Relaxed structures from a DFT study of an adlayer of CH3 on Ru(0001)

They can include metastable forms and reference structures, such as a clean host or a free molecule. Learned potentials proposed many of the starting structures, and made any amorphous part.

A slab (C4H12Ru64), relaxed in rev-vdW-DF2 with the first 32 atoms held:
80
Lattice="10.8425 0 0 -5.4212 9.3898 0 0 0 22.5" pbc="T T F"
Ru 0 1.565 6
Ru 2.711 1.565 6
Ru 5.421 1.565 6
Ru 8.132 1.565 6
Ru -1.355 3.912 6
Ru 1.355 3.912 6
Ru 4.066 3.912 6
Ru 6.777 3.912 6
Ru -2.711 6.26 6
Ru 0 6.26 6
Ru 2.711 6.26 6
Ru 5.421 6.26 6
Ru -4.066 8.607 6
Ru -1.355 8.607 6
Ru 1.355 8.607 6
Ru 4.066 8.607 6
Ru 1.355 0.783 8.138
Ru 4.066 0.783 8.138
Ru 6.777 0.783 8.138
Ru 9.487 0.783 8.138
Ru 0 3.13 8.138
Ru 2.711 3.13 8.138
Ru 5.421 3.13 8.138
Ru 8.132 3.13 8.138
Ru -1.355 5.477 8.138
Ru 1.355 5.477 8.138
Ru 4.066 5.477 8.138
Ru 6.777 5.477 8.138
Ru -2.711 7.825 8.138
Ru 0 7.825 8.138
Ru 2.711 7.825 8.138
Ru 5.421 7.825 8.138
Ru 2.717 1.563 10.243
Ru 1.367 8.601 10.246
Ru 0.002 1.549 10.264
Ru 5.43 1.554 10.271
Ru 8.139 1.567 10.265
Ru -1.359 3.908 10.272
Ru 1.372 3.907 10.264
Ru 4.064 3.911 10.269
Ru 6.793 3.907 10.264
Ru -2.706 6.268 10.255
Ru 0.004 6.259 10.274
Ru 2.718 6.266 10.267
Ru 5.428 6.259 10.274
Ru -4.059 8.598 10.275
Ru -1.353 8.596 10.271
Ru 4.071 8.596 10.269
Ru 4.028 0.785 12.343
Ru 9.499 0.788 12.316
Ru 2.711 3.088 12.35
Ru 8.136 3.083 12.319
Ru -0.027 3.157 12.336
Ru 5.446 3.169 12.334
Ru 1.331 5.441 12.332
Ru -1.326 5.471 12.347
Ru 4.102 5.465 12.342
Ru -2.715 7.802 12.318
Ru 5.432 7.855 12.322
Ru 1.367 0.769 12.362
Ru 6.802 0.769 12.357
Ru 6.752 5.478 12.352
Ru 0.007 7.85 12.355
Ru 2.702 7.846 12.364
C 5.424 4.699 14.048
C 1.345 8.605 14.042
C 2.705 1.568 14.051
C -0.006 4.698 14.051
H 6.775 0.243 14.493
H 1.806 1.058 14.488
H 3.602 1.061 14.495
H 2.704 2.617 14.464
H -0.024 3.667 14.492
H 5.433 3.663 14.48
H -0.889 5.238 14.488
H 0.909 5.202 14.466
H 4.516 5.212 14.47
H 6.313 5.227 14.487
H 0.439 8.086 14.464
H 2.242 8.072 14.466

A slab (C7H21Ru64), relaxed in rev-vdW-DF2 with the first 32 atoms held:
92
Lattice="10.8425 0 0 -5.4212 9.3898 0 0 0 22.5" pbc="T T F"
Ru 0 1.565 6
Ru 2.711 1.565 6
Ru 5.421 1.565 6
Ru 8.132 1.565 6
Ru -1.355 3.912 6
Ru 1.355 3.912 6
Ru 4.066 3.912 6
Ru 6.777 3.912 6
Ru -2.711 6.26 6
Ru 0 6.26 6
Ru 2.711 6.26 6
Ru 5.421 6.26 6
Ru -4.066 8.607 6
Ru -1.355 8.607 6
Ru 1.355 8.607 6
Ru 4.066 8.607 6
Ru 1.355 0.783 8.138
Ru 4.066 0.783 8.138
Ru 6.777 0.783 8.138
Ru 9.487 0.783 8.138
Ru 0 3.13 8.138
Ru 2.711 3.13 8.138
Ru 5.421 3.13 8.138
Ru 8.132 3.13 8.138
Ru -1.355 5.477 8.138
Ru 1.355 5.477 8.138
Ru 4.066 5.477 8.138
Ru 6.777 5.477 8.138
Ru -2.711 7.825 8.138
Ru 0 7.825 8.138
Ru 2.711 7.825 8.138
Ru 5.421 7.825 8.138
Ru 8.148 1.549 10.26
Ru -0.011 1.564 10.27
Ru 2.723 1.555 10.264
Ru 5.428 1.56 10.255
Ru -1.344 3.907 10.258
Ru 1.359 3.914 10.261
Ru 4.075 3.923 10.258
Ru 6.773 3.908 10.264
Ru 2.724 6.241 10.27
Ru -2.696 6.269 10.272
Ru 0.002 6.254 10.261
Ru 5.418 6.257 10.271
Ru -4.054 8.594 10.276
Ru -1.365 8.602 10.257
Ru 1.363 8.614 10.265
Ru 4.074 8.612 10.274
Ru 1.359 0.82 12.315
Ru 4.11 0.788 12.333
Ru 6.753 0.815 12.337
Ru 0.047 3.123 12.342
Ru 2.683 3.117 12.317
Ru 5.409 3.087 12.331
Ru 8.143 3.16 12.315
Ru -1.38 5.439 12.337
Ru 1.345 5.519 12.338
Ru 6.814 5.456 12.32
Ru 0.025 7.801 12.318
Ru 2.679 7.8 12.316
Ru 5.425 7.826 12.321
Ru 9.471 0.751 12.376
Ru 4.102 5.473 12.374
Ru -2.72 7.852 12.379
C 5.423 1.561 14.081
C 1.386 2.395 14.051
C 8.154 4.645 14.051
C 1.298 7.046 14.052
C 9.458 0.531 14.516
H 4.536 1.03 14.511
H 6.325 1.062 14.517
H 1.357 1.368 14.488
H 5.403 2.594 14.51
H 0.499 2.937 14.479
H 2.286 2.905 14.485
H 8.145 3.609 14.481
H -1.777 5.141 14.479
H 7.278 5.181 14.49
C 4.306 5.598 14.513
H 1.273 6.01 14.482
H 2.2 7.539 14.489
H 0.404 7.571 14.481
C -2.949 7.975 14.515
H -3.952 7.657 14.849
H 8.494 0.165 14.903
H 5.103 4.947 14.901
H 4.515 6.628 14.853
H -2.769 8.988 14.906
H 4.824 9.229 14.862
H 9.65 1.519 14.964
H 3.354 5.275 14.966
H -2.208 7.299 14.971

A slab (C7H21Ru64), relaxed in rev-vdW-DF2 with the first 32 atoms held:
92
Lattice="10.8425 0 0 -5.4212 9.3898 0 0 0 22.5" pbc="T T F"
Ru 0 1.565 6
Ru 2.711 1.565 6
Ru 5.421 1.565 6
Ru 8.132 1.565 6
Ru -1.355 3.912 6
Ru 1.355 3.912 6
Ru 4.066 3.912 6
Ru 6.777 3.912 6
Ru -2.711 6.26 6
Ru 0 6.26 6
Ru 2.711 6.26 6
Ru 5.421 6.26 6
Ru -4.066 8.607 6
Ru -1.355 8.607 6
Ru 1.355 8.607 6
Ru 4.066 8.607 6
Ru 1.355 0.783 8.138
Ru 4.066 0.783 8.138
Ru 6.777 0.783 8.138
Ru 9.487 0.783 8.138
Ru 0 3.13 8.138
Ru 2.711 3.13 8.138
Ru 5.421 3.13 8.138
Ru 8.132 3.13 8.138
Ru -1.355 5.477 8.138
Ru 1.355 5.477 8.138
Ru 4.066 5.477 8.138
Ru 6.777 5.477 8.138
Ru -2.711 7.825 8.138
Ru 0 7.825 8.138
Ru 2.711 7.825 8.138
Ru 5.421 7.825 8.138
Ru 0.01 1.558 10.263
Ru 2.715 1.573 10.257
Ru 5.417 1.555 10.264
Ru 8.13 1.552 10.28
Ru -1.355 3.919 10.268
Ru 1.373 3.906 10.264
Ru 4.058 3.903 10.266
Ru 6.789 3.907 10.251
Ru 0 6.242 10.268
Ru -2.686 6.253 10.261
Ru 2.717 6.258 10.26
Ru 5.422 6.271 10.269
Ru -4.061 8.602 10.255
Ru -1.355 8.607 10.267
Ru 1.374 8.611 10.276
Ru 4.072 8.596 10.255
Ru 1.382 0.743 12.332
Ru 9.488 0.807 12.329
Ru -0.024 3.107 12.312
Ru 8.168 3.094 12.336
Ru 5.437 3.183 12.314
Ru 1.373 5.5 12.326
Ru 4.109 5.462 12.329
Ru 6.761 5.461 12.304
Ru -2.74 7.835 12.333
Ru 0.037 7.782 12.305
Ru 2.695 7.802 12.341
Ru 5.445 7.855 12.344
Ru 4.128 0.786 12.356
Ru 6.728 0.795 12.361
Ru 2.685 3.115 12.392
Ru -1.378 5.486 12.383
C 9.478 2.298 14.05
C 5.465 4.751 14.045
C 1.441 7.008 14.055
C -4.058 8.597 14.071
C 5.204 0.759 14.247
H 6.348 0.763 14.351
H 4.557 5.28 14.447
H 1.35 0.227 14.524
H 9.481 1.256 14.472
H -0.473 2.816 14.48
H 8.581 2.799 14.495
C 2.466 3.077 14.542
H 5.479 3.744 14.522
H 6.344 5.305 14.464
C -1.485 5.571 14.53
H 1.49 5.972 14.477
H 0.55 7.485 14.516
H 2.339 7.545 14.469
H -3.175 8.069 14.511
H 5.875 8.072 14.473
H 4.882 1.655 14.798
H -0.522 9.254 14.811
H 2.4 2.046 14.921
H 1.581 3.628 14.895
H -2.368 5.049 14.927
H -0.587 5.084 14.944
H -1.51 6.608 14.903
H 3.352 3.544 14.998

A slab (C7H21Ru64), relaxed in rev-vdW-DF2 with the first 32 atoms held:
92
Lattice="10.8425 0 0 -5.4212 9.3898 0 0 0 22.5" pbc="T T F"
Ru 0 1.565 6
Ru 2.711 1.565 6
Ru 5.421 1.565 6
Ru 8.132 1.565 6
Ru -1.355 3.912 6
Ru 1.355 3.912 6
Ru 4.066 3.912 6
Ru 6.777 3.912 6
Ru -2.711 6.26 6
Ru 0 6.26 6
Ru 2.711 6.26 6
Ru 5.421 6.26 6
Ru -4.066 8.607 6
Ru -1.355 8.607 6
Ru 1.355 8.607 6
Ru 4.066 8.607 6
Ru 1.355 0.783 8.138
Ru 4.066 0.783 8.138
Ru 6.777 0.783 8.138
Ru 9.487 0.783 8.138
Ru 0 3.13 8.138
Ru 2.711 3.13 8.138
Ru 5.421 3.13 8.138
Ru 8.132 3.13 8.138
Ru -1.355 5.477 8.138
Ru 1.355 5.477 8.138
Ru 4.066 5.477 8.138
Ru 6.777 5.477 8.138
Ru -2.711 7.825 8.138
Ru 0 7.825 8.138
Ru 2.711 7.825 8.138
Ru 5.421 7.825 8.138
Ru 0.013 1.558 10.262
Ru 2.715 1.572 10.284
Ru 5.437 1.554 10.264
Ru 8.131 1.554 10.255
Ru -1.354 3.921 10.267
Ru 1.371 3.902 10.262
Ru 4.056 3.906 10.268
Ru 6.787 3.909 10.25
Ru -0.004 6.243 10.264
Ru -2.69 6.255 10.264
Ru 2.714 6.257 10.256
Ru 5.419 6.271 10.27
Ru -4.064 8.602 10.257
Ru -1.356 8.601 10.267
Ru 1.372 8.618 10.274
Ru 4.07 8.594 10.255
Ru 1.364 0.744 12.339
Ru 4.109 0.796 12.338
Ru 9.471 0.808 12.323
Ru -0.03 3.106 12.315
Ru 8.159 3.089 12.331
Ru 5.431 3.181 12.31
Ru 1.365 5.5 12.317
Ru 4.102 5.466 12.33
Ru 6.752 5.461 12.306
Ru -2.746 7.833 12.335
Ru 0.038 7.777 12.305
Ru 2.686 7.802 12.342
Ru 5.441 7.855 12.346
Ru 6.709 0.794 12.378
Ru 2.683 3.119 12.389
Ru -1.386 5.486 12.383
C 9.46 2.298 14.043
C 1.407 6.989 14.043
C 5.429 4.766 14.053
C -4.067 8.603 14.075
H 4.487 0.699 14.33
C 5.623 0.831 14.258
H 4.521 5.309 14.44
H 1.353 0.236 14.525
H 9.465 1.259 14.469
H -0.497 2.829 14.474
H 8.556 2.798 14.481
C 2.557 3.069 14.541
H 5.41 3.768 14.54
H 6.306 5.314 14.48
C -1.512 5.56 14.529
H 1.447 5.954 14.469
H 0.491 7.453 14.476
H 2.288 7.539 14.476
H -3.186 8.072 14.513
H 5.864 8.086 14.482
H 5.818 1.769 14.798
H 1.679 2.516 14.91
H 2.5 4.093 14.943
H -2.396 5.036 14.921
H -0.615 5.071 14.942
H -1.538 6.595 14.906
H 0.583 9.386 14.865
H 3.455 2.587 14.956

A slab (C7H21Ru64), relaxed in rev-vdW-DF2 with the first 32 atoms held:
92
Lattice="10.8425 0 0 -5.4212 9.3898 0 0 0 22.5" pbc="T T F"
Ru 0 1.565 6
Ru 2.711 1.565 6
Ru 5.421 1.565 6
Ru 8.132 1.565 6
Ru -1.355 3.912 6
Ru 1.355 3.912 6
Ru 4.066 3.912 6
Ru 6.777 3.912 6
Ru -2.711 6.26 6
Ru 0 6.26 6
Ru 2.711 6.26 6
Ru 5.421 6.26 6
Ru -4.066 8.607 6
Ru -1.355 8.607 6
Ru 1.355 8.607 6
Ru 4.066 8.607 6
Ru 1.355 0.783 8.138
Ru 4.066 0.783 8.138
Ru 6.777 0.783 8.138
Ru 9.487 0.783 8.138
Ru 0 3.13 8.138
Ru 2.711 3.13 8.138
Ru 5.421 3.13 8.138
Ru 8.132 3.13 8.138
Ru -1.355 5.477 8.138
Ru 1.355 5.477 8.138
Ru 4.066 5.477 8.138
Ru 6.777 5.477 8.138
Ru -2.711 7.825 8.138
Ru 0 7.825 8.138
Ru 2.711 7.825 8.138
Ru 5.421 7.825 8.138
Ru 8.125 1.561 10.248
Ru 1.363 3.906 10.246
Ru -1.352 8.607 10.245
Ru 0.013 1.557 10.271
Ru 2.725 1.569 10.253
Ru 5.421 1.557 10.265
Ru -1.356 3.918 10.266
Ru 4.069 3.906 10.271
Ru 6.788 3.914 10.262
Ru -2.699 6.255 10.263
Ru 0.009 6.253 10.267
Ru 2.713 6.266 10.266
Ru 5.418 6.261 10.277
Ru -4.053 8.609 10.271
Ru 1.372 8.603 10.269
Ru 4.066 8.596 10.268
Ru 4.062 0.753 12.341
Ru 6.794 0.798 12.336
Ru 9.439 0.808 12.315
Ru 0.026 3.137 12.33
Ru 2.678 3.119 12.342
Ru 8.141 3.093 12.326
Ru 5.411 3.162 12.325
Ru 1.359 5.428 12.332
Ru 4.089 5.457 12.333
Ru 6.745 5.458 12.326
Ru -2.665 7.828 12.325
Ru -0.013 7.84 12.322
Ru 5.459 7.861 12.336
Ru 1.318 0.729 12.353
Ru -1.375 5.457 12.381
Ru 2.704 7.798 12.38
C -1.294 8.625 14.045
C 8.054 1.608 14.074
C 1.384 3.844 14.054
C 5.414 4.689 14.059
C -4.75 9.249 14.238
H 5.695 8.18 14.335
H 7.111 1.102 14.432
H 4.091 0.273 14.477
H 8.01 2.64 14.502
H 0.488 3.315 14.471
H 2.276 3.318 14.489
H 5.407 3.646 14.474
H 1.368 4.871 14.494
H 4.521 5.2 14.501
H 6.307 5.196 14.502
C -1.502 5.38 14.539
C 2.664 7.66 14.537
H -2.168 8.071 14.467
H -0.389 8.136 14.483
H 8.885 1.084 14.584
H -0.064 0.477 14.772
H -3.825 9.218 14.836
H -1.489 4.349 14.921
H -2.413 5.87 14.913
H 2.634 6.623 14.902
H 1.783 8.184 14.939
H -0.632 5.91 14.957
H 3.564 8.137 14.953

A slab (C8H24Ru64), relaxed in rev-vdW-DF2 with the first 32 atoms held:
96
Lattice="10.8425 0 0 -5.4212 9.3898 0 0 0 22.5" pbc="T T F"
Ru 0 1.565 6
Ru 2.711 1.565 6
Ru 5.421 1.565 6
Ru 8.132 1.565 6
Ru -1.355 3.912 6
Ru 1.355 3.912 6
Ru 4.066 3.912 6
Ru 6.777 3.912 6
Ru -2.711 6.26 6
Ru 0 6.26 6
Ru 2.711 6.26 6
Ru 5.421 6.26 6
Ru -4.066 8.607 6
Ru -1.355 8.607 6
Ru 1.355 8.607 6
Ru 4.066 8.607 6
Ru 1.355 0.783 8.138
Ru 4.066 0.783 8.138
Ru 6.777 0.783 8.138
Ru 9.487 0.783 8.138
Ru 0 3.13 8.138
Ru 2.711 3.13 8.138
Ru 5.421 3.13 8.138
Ru 8.132 3.13 8.138
Ru -1.355 5.477 8.138
Ru 1.355 5.477 8.138
Ru 4.066 5.477 8.138
Ru 6.777 5.477 8.138
Ru -2.711 7.825 8.138
Ru 0 7.825 8.138
Ru 2.711 7.825 8.138
Ru 5.421 7.825 8.138
Ru 2.711 1.559 10.245
Ru 6.777 3.907 10.245
Ru 0.001 6.254 10.245
Ru 4.067 8.602 10.245
Ru 0.006 1.571 10.267
Ru 5.437 1.559 10.27
Ru 8.138 1.564 10.26
Ru -1.34 3.907 10.269
Ru 1.362 3.912 10.26
Ru 4.072 3.919 10.267
Ru -2.704 6.266 10.267
Ru 2.726 6.254 10.27
Ru 5.428 6.259 10.26
Ru -4.051 8.602 10.269
Ru -1.349 8.607 10.26
Ru 1.362 8.614 10.267
Ru 9.492 0.747 12.319
Ru 1.382 0.798 12.329
Ru 4.041 0.8 12.324
Ru 2.716 3.095 12.318
Ru 5.448 3.145 12.329
Ru 8.108 3.147 12.324
Ru 6.781 5.442 12.319
Ru -1.329 5.493 12.329
Ru 1.33 5.495 12.324
Ru 0.005 7.79 12.318
Ru 2.738 7.84 12.329
Ru 5.397 7.841 12.323
Ru 6.757 0.766 12.38
Ru -0.02 3.115 12.38
Ru 4.047 5.461 12.38
Ru -2.731 7.81 12.38
C 2.745 1.581 14.045
C 6.814 3.922 14.045
C 0.034 6.276 14.045
C 4.103 8.617 14.045
H 9.507 0.252 14.489
C 6.629 0.685 14.536
H 1.837 1.064 14.451
H 3.619 1.055 14.497
H 2.729 2.607 14.485
C -0.153 3.043 14.536
H 5.909 3.4 14.451
H 7.691 3.397 14.494
H 6.795 4.947 14.489
C 3.918 5.381 14.536
H 0.909 5.75 14.497
H -0.874 5.759 14.45
H 0.018 7.302 14.485
C -2.864 7.738 14.536
H 3.199 8.095 14.451
H 4.981 8.092 14.494
H 5.73 1.189 14.918
H -0.177 2.013 14.92
H -1.044 3.564 14.915
H 3.914 4.349 14.917
H 3.019 5.885 14.918
H -2.888 6.708 14.92
H -3.754 8.26 14.915
H 1.204 9.043 14.917
H 7.509 1.198 14.954
H 0.735 3.541 14.954
H 4.798 5.893 14.954
H -1.975 8.235 14.954

A slab (C8H24Ru64), relaxed in rev-vdW-DF2 with the first 32 atoms held:
96
Lattice="10.8425 0 0 -5.4212 9.3898 0 0 0 22.5" pbc="T T F"
Ru 0 1.565 6
Ru 2.711 1.565 6
Ru 5.421 1.565 6
Ru 8.132 1.565 6
Ru -1.355 3.912 6
Ru 1.355 3.912 6
Ru 4.066 3.912 6
Ru 6.777 3.912 6
Ru -2.711 6.26 6
Ru 0 6.26 6
Ru 2.711 6.26 6
Ru 5.421 6.26 6
Ru -4.066 8.607 6
Ru -1.355 8.607 6
Ru 1.355 8.607 6
Ru 4.066 8.607 6
Ru 1.355 0.783 8.138
Ru 4.066 0.783 8.138
Ru 6.777 0.783 8.138
Ru 9.487 0.783 8.138
Ru 0 3.13 8.138
Ru 2.711 3.13 8.138
Ru 5.421 3.13 8.138
Ru 8.132 3.13 8.138
Ru -1.355 5.477 8.138
Ru 1.355 5.477 8.138
Ru 4.066 5.477 8.138
Ru 6.777 5.477 8.138
Ru -2.711 7.825 8.138
Ru 0 7.825 8.138
Ru 2.711 7.825 8.138
Ru 5.421 7.825 8.138
Ru 0.004 1.579 10.27
Ru 2.725 1.557 10.257
Ru 5.411 1.554 10.27
Ru 8.14 1.56 10.255
Ru -1.341 3.904 10.257
Ru 1.345 3.902 10.27
Ru 4.074 3.908 10.254
Ru 6.781 3.926 10.27
Ru -2.721 6.249 10.27
Ru 0.008 6.255 10.255
Ru 2.715 6.274 10.27
Ru 5.435 6.252 10.257
Ru -4.058 8.603 10.254
Ru -1.351 8.621 10.27
Ru 1.369 8.599 10.257
Ru 4.056 8.597 10.27
Ru 1.333 0.762 12.315
Ru 6.783 0.812 12.315
Ru 9.531 0.757 12.327
Ru 5.465 3.105 12.327
Ru 8.11 3.11 12.315
Ru 2.717 3.159 12.315
Ru -1.349 5.507 12.315
Ru 1.399 5.452 12.327
Ru 4.044 5.457 12.315
Ru -2.667 7.8 12.327
Ru -0.022 7.804 12.315
Ru 5.428 7.854 12.315
Ru 4.035 0.8 12.392
Ru -0.031 3.148 12.392
Ru 6.746 5.495 12.392
Ru 2.68 7.843 12.392
C 6.807 2.33 14.04
C 2.741 4.677 14.04
C -1.324 7.024 14.04
C -5.39 9.373 14.04
H 0.92 0.503 14.475
H 9.98 0.499 14.472
C 3.923 0.864 14.54
H 6.8 1.3 14.475
H 5.913 2.846 14.472
H 7.695 2.851 14.475
C -0.143 3.212 14.54
H 2.734 3.647 14.475
H 1.847 5.193 14.472
H 3.63 5.198 14.475
C 6.633 5.561 14.539
H -1.331 5.994 14.475
H -2.218 7.54 14.472
H -0.436 7.545 14.475
C 2.568 7.908 14.54
H 5.445 8.342 14.475
H 3.029 0.353 14.929
H 4.809 0.353 14.947
H 3.916 1.893 14.929
H -1.037 2.703 14.929
H 0.744 2.701 14.947
H -0.148 4.242 14.929
H 7.518 5.049 14.947
H 5.738 5.052 14.929
H 6.628 6.59 14.928
H 1.674 7.398 14.929
H 3.454 7.396 14.947
H 2.562 8.937 14.929

A slab (C8H24Ru64), relaxed in rev-vdW-DF2 with the first 32 atoms held:
96
Lattice="10.8425 0 0 -5.4212 9.3898 0 0 0 22.5" pbc="T T F"
Ru 0 1.565 6
Ru 2.711 1.565 6
Ru 5.421 1.565 6
Ru 8.132 1.565 6
Ru -1.355 3.912 6
Ru 1.355 3.912 6
Ru 4.066 3.912 6
Ru 6.777 3.912 6
Ru -2.711 6.26 6
Ru 0 6.26 6
Ru 2.711 6.26 6
Ru 5.421 6.26 6
Ru -4.066 8.607 6
Ru -1.355 8.607 6
Ru 1.355 8.607 6
Ru 4.066 8.607 6
Ru 1.355 0.783 8.138
Ru 4.066 0.783 8.138
Ru 6.777 0.783 8.138
Ru 9.487 0.783 8.138
Ru 0 3.13 8.138
Ru 2.711 3.13 8.138
Ru 5.421 3.13 8.138
Ru 8.132 3.13 8.138
Ru -1.355 5.477 8.138
Ru 1.355 5.477 8.138
Ru 4.066 5.477 8.138
Ru 6.777 5.477 8.138
Ru -2.711 7.825 8.138
Ru 0 7.825 8.138
Ru 2.711 7.825 8.138
Ru 5.421 7.825 8.138
Ru 0.005 1.579 10.27
Ru 2.725 1.557 10.257
Ru 5.412 1.554 10.27
Ru 8.14 1.56 10.255
Ru -1.341 3.904 10.257
Ru 1.346 3.901 10.27
Ru 4.074 3.908 10.255
Ru 6.781 3.926 10.27
Ru -2.72 6.249 10.27
Ru 0.008 6.255 10.255
Ru 2.715 6.274 10.27
Ru 5.436 6.252 10.257
Ru -4.057 8.602 10.255
Ru -1.35 8.621 10.27
Ru 1.37 8.599 10.257
Ru 4.056 8.596 10.27
Ru 1.334 0.762 12.315
Ru 6.784 0.811 12.315
Ru 9.531 0.757 12.327
Ru 5.465 3.104 12.327
Ru 8.11 3.109 12.315
Ru 2.718 3.159 12.315
Ru -1.348 5.506 12.315
Ru 1.399 5.452 12.327
Ru 4.044 5.457 12.315
Ru -2.667 7.8 12.327
Ru -0.021 7.804 12.315
Ru 5.428 7.854 12.315
Ru 4.035 0.8 12.392
Ru -0.03 3.148 12.392
Ru 6.746 5.495 12.392
Ru 2.68 7.842 12.392
C 6.809 2.329 14.04
C 2.743 4.676 14.04
C -1.323 7.024 14.04
C -5.388 9.371 14.04
H 0.921 0.502 14.476
H 9.981 0.497 14.471
C 3.924 0.864 14.54
H 6.801 1.299 14.475
H 5.915 2.845 14.471
H 7.697 2.85 14.476
C -0.142 3.212 14.54
H 2.736 3.646 14.475
H 1.849 5.192 14.471
H 3.631 5.197 14.475
C 6.635 5.559 14.54
H -1.33 5.994 14.476
H -2.217 7.54 14.471
H -0.435 7.545 14.476
C 2.569 7.906 14.54
H 5.446 8.341 14.475
H 3.03 0.355 14.93
H 4.81 0.351 14.948
H 3.92 1.893 14.93
H -1.035 2.701 14.93
H 0.745 2.7 14.947
H -0.147 4.241 14.93
H 5.741 5.05 14.93
H 7.522 5.047 14.947
H 6.63 6.589 14.93
H 1.675 7.396 14.93
H 3.456 7.395 14.947
H 2.564 8.935 14.93

A slab (C8H24Ru64), relaxed in rev-vdW-DF2 with the first 32 atoms held:
96
Lattice="10.8425 0 0 -5.4212 9.3898 0 0 0 22.5" pbc="T T F"
Ru 0 1.565 6
Ru 2.711 1.565 6
Ru 5.421 1.565 6
Ru 8.132 1.565 6
Ru -1.355 3.912 6
Ru 1.355 3.912 6
Ru 4.066 3.912 6
Ru 6.777 3.912 6
Ru -2.711 6.26 6
Ru 0 6.26 6
Ru 2.711 6.26 6
Ru 5.421 6.26 6
Ru -4.066 8.607 6
Ru -1.355 8.607 6
Ru 1.355 8.607 6
Ru 4.066 8.607 6
Ru 1.355 0.783 8.138
Ru 4.066 0.783 8.138
Ru 6.777 0.783 8.138
Ru 9.487 0.783 8.138
Ru 0 3.13 8.138
Ru 2.711 3.13 8.138
Ru 5.421 3.13 8.138
Ru 8.132 3.13 8.138
Ru -1.355 5.477 8.138
Ru 1.355 5.477 8.138
Ru 4.066 5.477 8.138
Ru 6.777 5.477 8.138
Ru -2.711 7.825 8.138
Ru 0 7.825 8.138
Ru 2.711 7.825 8.138
Ru 5.421 7.825 8.138
Ru 2.717 1.561 10.237
Ru 8.138 1.561 10.237
Ru 0.006 6.256 10.236
Ru 5.427 6.256 10.237
Ru 0.005 1.568 10.269
Ru 5.426 1.568 10.269
Ru -1.345 3.906 10.269
Ru 1.355 3.906 10.269
Ru 4.076 3.906 10.269
Ru 6.776 3.906 10.269
Ru -2.706 6.263 10.269
Ru 2.716 6.263 10.269
Ru -4.056 8.601 10.269
Ru -1.355 8.601 10.269
Ru 1.366 8.601 10.269
Ru 4.066 8.601 10.269
Ru 1.376 0.793 12.326
Ru 4.049 0.791 12.328
Ru 6.798 0.793 12.326
Ru 9.471 0.792 12.328
Ru 2.711 3.106 12.326
Ru 8.133 3.105 12.326
Ru -1.334 5.488 12.326
Ru 1.339 5.486 12.328
Ru 4.087 5.488 12.327
Ru 6.76 5.486 12.328
Ru 0.001 7.8 12.326
Ru 5.422 7.8 12.326
Ru 0.006 3.126 12.398
Ru 5.427 3.126 12.398
Ru -2.705 7.821 12.398
Ru 2.716 7.821 12.398
C 2.717 1.56 14.01
C 8.139 1.56 14.01
C 0.007 6.255 14.01
C 5.428 6.254 14.01
H 1.824 1.044 14.443
H 3.611 1.044 14.442
H 7.245 1.044 14.443
H 9.033 1.043 14.442
H 2.718 2.591 14.443
H 8.14 2.591 14.443
H -0.886 5.739 14.443
H 0.901 5.739 14.442
H 4.535 5.738 14.443
H 6.323 5.738 14.442
H 0.007 7.286 14.443
H 5.429 7.286 14.443
C 0.008 3.124 14.557
C 5.429 3.124 14.557
C -2.703 7.819 14.557
C 2.719 7.819 14.557
H 0.007 2.097 14.948
H 5.428 2.097 14.948
H -0.882 3.639 14.945
H 0.898 3.638 14.949
H 4.539 3.639 14.945
H 6.319 3.637 14.948
H -2.705 6.792 14.949
H 2.718 6.792 14.949
H -3.593 8.335 14.945
H -1.813 8.332 14.948
H 1.828 8.334 14.945
H 3.609 8.332 14.948

A slab (C9H27Ru64), relaxed in rev-vdW-DF2 with the first 32 atoms held:
100
Lattice="10.8425 0 0 -5.4212 9.3898 0 0 0 22.5" pbc="T T F"
Ru 0 1.565 6
Ru 2.711 1.565 6
Ru 5.421 1.565 6
Ru 8.132 1.565 6
Ru -1.355 3.912 6
Ru 1.355 3.912 6
Ru 4.066 3.912 6
Ru 6.777 3.912 6
Ru -2.711 6.26 6
Ru 0 6.26 6
Ru 2.711 6.26 6
Ru 5.421 6.26 6
Ru -4.066 8.607 6
Ru -1.355 8.607 6
Ru 1.355 8.607 6
Ru 4.066 8.607 6
Ru 1.355 0.783 8.138
Ru 4.066 0.783 8.138
Ru 6.777 0.783 8.138
Ru 9.487 0.783 8.138
Ru 0 3.13 8.138
Ru 2.711 3.13 8.138
Ru 5.421 3.13 8.138
Ru 8.132 3.13 8.138
Ru -1.355 5.477 8.138
Ru 1.355 5.477 8.138
Ru 4.066 5.477 8.138
Ru 6.777 5.477 8.138
Ru -2.711 7.825 8.138
Ru 0 7.825 8.138
Ru 2.711 7.825 8.138
Ru 5.421 7.825 8.138
Ru 1.341 3.905 10.246
Ru -0.011 6.254 10.244
Ru -0.013 1.558 10.264
Ru 2.722 1.563 10.252
Ru 5.444 1.572 10.262
Ru 8.132 1.551 10.271
Ru -1.354 3.918 10.257
Ru 4.097 3.904 10.27
Ru 6.778 3.909 10.255
Ru -2.691 6.233 10.299
Ru 5.436 6.245 10.265
Ru 2.706 6.276 10.266
Ru -4.066 8.611 10.255
Ru -1.347 8.604 10.258
Ru 1.363 8.628 10.267
Ru 4.057 8.622 10.273
Ru 1.401 0.771 12.302
Ru 4.047 0.784 12.298
Ru 0.053 3.135 12.326
Ru 2.685 3.15 12.294
Ru 8.151 3.169 12.318
Ru 1.341 5.417 12.29
Ru 4.012 5.494 12.307
Ru -0.012 7.774 12.309
Ru 2.723 7.784 12.35
Ru 5.433 7.798 12.303
Ru -2.705 7.873 12.288
Ru 6.767 0.753 12.399
Ru 9.518 0.78 12.389
Ru 5.401 3.157 12.386
Ru 6.734 5.547 12.358
Ru -1.371 5.474 12.577
C 2.719 0.186 14.086
C 1.462 3.69 14.121
H 8.208 3.257 14.223
C 6.294 6.607 14.222
H -0.084 7.67 14.245
C -2.091 4.279 14.262
C -0.669 6.679 14.267
C 3.057 6.869 14.279
H 5.701 7.569 14.328
H 3.597 5.89 14.401
C 6.616 0.541 14.536
H 3.632 0.712 14.459
H 1.868 0.755 14.523
C 9.839 0.806 14.52
H 2.392 3.187 14.486
C 5.144 3.337 14.518
H 0.631 3.102 14.562
H 1.455 4.688 14.592
H -2.704 8.586 14.573
H -0.064 0.338 14.846
H 4.519 4.183 14.835
H 5.717 5.873 14.801
H 2.085 6.718 14.771
H -3.612 6.821 14.755
H 5.577 0.497 14.89
H -1.029 1.829 14.922
H 4.697 2.424 14.934
H -1.212 4.041 14.878
H -2.784 4.888 14.857
H -0.02 6.031 14.874
H -1.545 6.937 14.88
H 3.646 7.59 14.863
H 1.711 9.032 14.891
H 9.009 0.251 14.969
H 7.091 1.426 14.981
H 6.139 3.463 14.968
